Relaxed surfaces of Tb3Nd3CrTeBi (P-6)

Miller indices refer to the conventional cell with roughly a = 8.5 Å, c = 4.4 Å. A slab's termination, or an adsorbate's site, needn't be the most stable one. Unless it was free, the lattice is the bulk crystal's, which may come from another functional.

A (11-20) slab (3 Bi, 3 Cr, 9 Nd, 9 Tb and 3 Te atoms, net moment 0.6 μB), relaxed in r2SCAN with the first 9 atoms held:
27
Lattice="4.4556 0 0 0 14.5747 0 0 0 26.9382" pbc="T T F"
Tb 2.228 1.734 11.974
Tb 2.228 12.844 11.967
Cr 0 0 12.971
Bi 2.228 4.858 12.971
Te 2.228 9.716 12.971
Nd 0 7.285 13.759
Nd 0 2.963 14.678
Nd 0 11.614 14.683
Tb 2.228 14.571 14.971
Tb 2.228 5.482 7.784
Tb 2.228 9.111 7.774
Bi 2.228 12.132 8.808
Te 2.228 2.443 8.862
Cr 0 7.27 8.911
Nd 0 14.521 9.537
Nd 0 4.335 10.472
Nd 0 10.261 10.469
Tb 2.228 7.285 10.75
Tb 2.228 5.532 16.192
Tb 2.228 9.027 16.207
Te 2.228 2.386 17.206
Cr 0 7.27 17.156
Bi 2.228 12.192 17.29
Nd 0 14.565 17.598
Nd 0 4.382 18.705
Nd 0 10.174 18.729
Tb 2.228 7.258 19.156

A (10-10) slab (2 Bi, 2 Cr, 6 Nd, 6 Tb and 2 Te atoms, net moment 0.9 μB), relaxed in r2SCAN with the first 6 atoms held:
18
Lattice="4.4556 0 0 0 8.4147 0 0 0 28.7302" pbc="T T F"
Tb 2.228 5.204 12.454
Te 2.228 0 13.149
Nd 0 2.5 13.683
Nd 0 6.703 15.047
Bi 2.228 4.207 15.578
Tb 2.228 1.003 16.277
Nd 0 2.238 7.983
Bi 2.228 8.363 8.375
Tb 2.228 5.228 8.911
Tb 2.228 2.216 10.735
Cr 0 4.202 10.682
Nd 0 7.609 10.749
Cr 0 0.002 18.041
Nd 0 3.401 17.978
Tb 2.228 6.444 17.98
Tb 2.228 1.005 19.792
Te 2.228 4.192 20.286
Nd 0 6.598 20.747

A (12-30) slab (4 Bi, 4 Cr, 12 Nd, 12 Tb and 4 Te atoms, net moment 0.6 μB), relaxed in r2SCAN with the first 12 atoms held:
36
Lattice="4.4556 0 0 0 22.2632 0 0 0 27.3301" pbc="T T F"
Cr 0 1.59 11.821
Te 2.228 19.083 12.739
Nd 0 4.822 12.938
Tb 2.228 11.056 13.269
Bi 2.228 14.312 13.657
Tb 2.228 1.964 13.786
Tb 2.228 7.653 13.917
Nd 0 16.844 13.972
Nd 0 21.27 14.061
Cr 0 9.541 14.575
Te 2.228 4.771 15.493
Nd 0 12.773 15.692
Tb 2.228 17.405 7.748
Bi 2.228 20.535 8.241
Tb 2.228 13.876 8.448
Nd 0 0.671 8.607
Cr 0 15.83 9.227
Te 2.228 11.132 10.076
Nd 0 19.056 10.203
Tb 2.228 3.165 10.442
Bi 2.228 6.361 10.967
Tb 2.228 16.234 11.024
Nd 0 8.821 11.182
Tb 2.228 21.967 11.191
Nd 0 13.288 11.314
Tb 2.228 19.051 16.04
Nd 0 2.482 16.351
Bi 2.228 0.103 16.52
Nd 0 6.988 16.622
Tb 2.228 9.937 16.593
Tb 2.228 15.652 16.658
Cr 0 17.523 17.31
Te 2.228 12.78 18.125
Nd 0 20.651 18.305
Nd 0 14.918 19.314
Tb 2.228 17.855 19.27

A (21-30) slab (4 Bi, 4 Cr, 12 Nd, 12 Tb and 4 Te atoms, net moment 0.5 μB), relaxed in r2SCAN with the first 12 atoms held:
36
Lattice="4.4556 0 0 0 22.2632 0 0 0 27.3321" pbc="T T F"
Cr 0 12.722 11.827
Bi 2.228 17.493 12.745
Nd 0 9.491 12.948
Tb 2.228 3.261 13.269
Te 2.228 0 13.663
Tb 2.228 12.34 13.79
Tb 2.228 6.662 13.93
Nd 0 19.727 13.977
Nd 0 15.308 14.063
Cr 0 4.771 14.581
Bi 2.228 9.541 15.499
Nd 0 1.54 15.703
Tb 2.228 19.162 7.785
Te 2.228 16.004 8.287
Tb 2.228 0.432 8.453
Nd 0 13.55 8.672
Cr 0 20.686 9.237
Bi 2.228 3.186 10.026
Nd 0 17.518 10.213
Tb 2.228 11.175 10.464
Te 2.228 7.944 11.021
Tb 2.228 20.33 11.036
Nd 0 5.385 11.174
Tb 2.228 14.603 11.207
Nd 0 1.04 11.318
Tb 2.228 17.514 16.04
Nd 0 11.814 16.338
Te 2.228 14.23 16.436
Tb 2.228 4.357 16.623
Nd 0 7.349 16.639
Tb 2.228 20.912 16.685
Cr 0 19.007 17.329
Bi 2.228 1.542 18.166
Nd 0 15.914 18.299
Tb 2.228 18.664 19.287
Nd 0 21.702 19.338
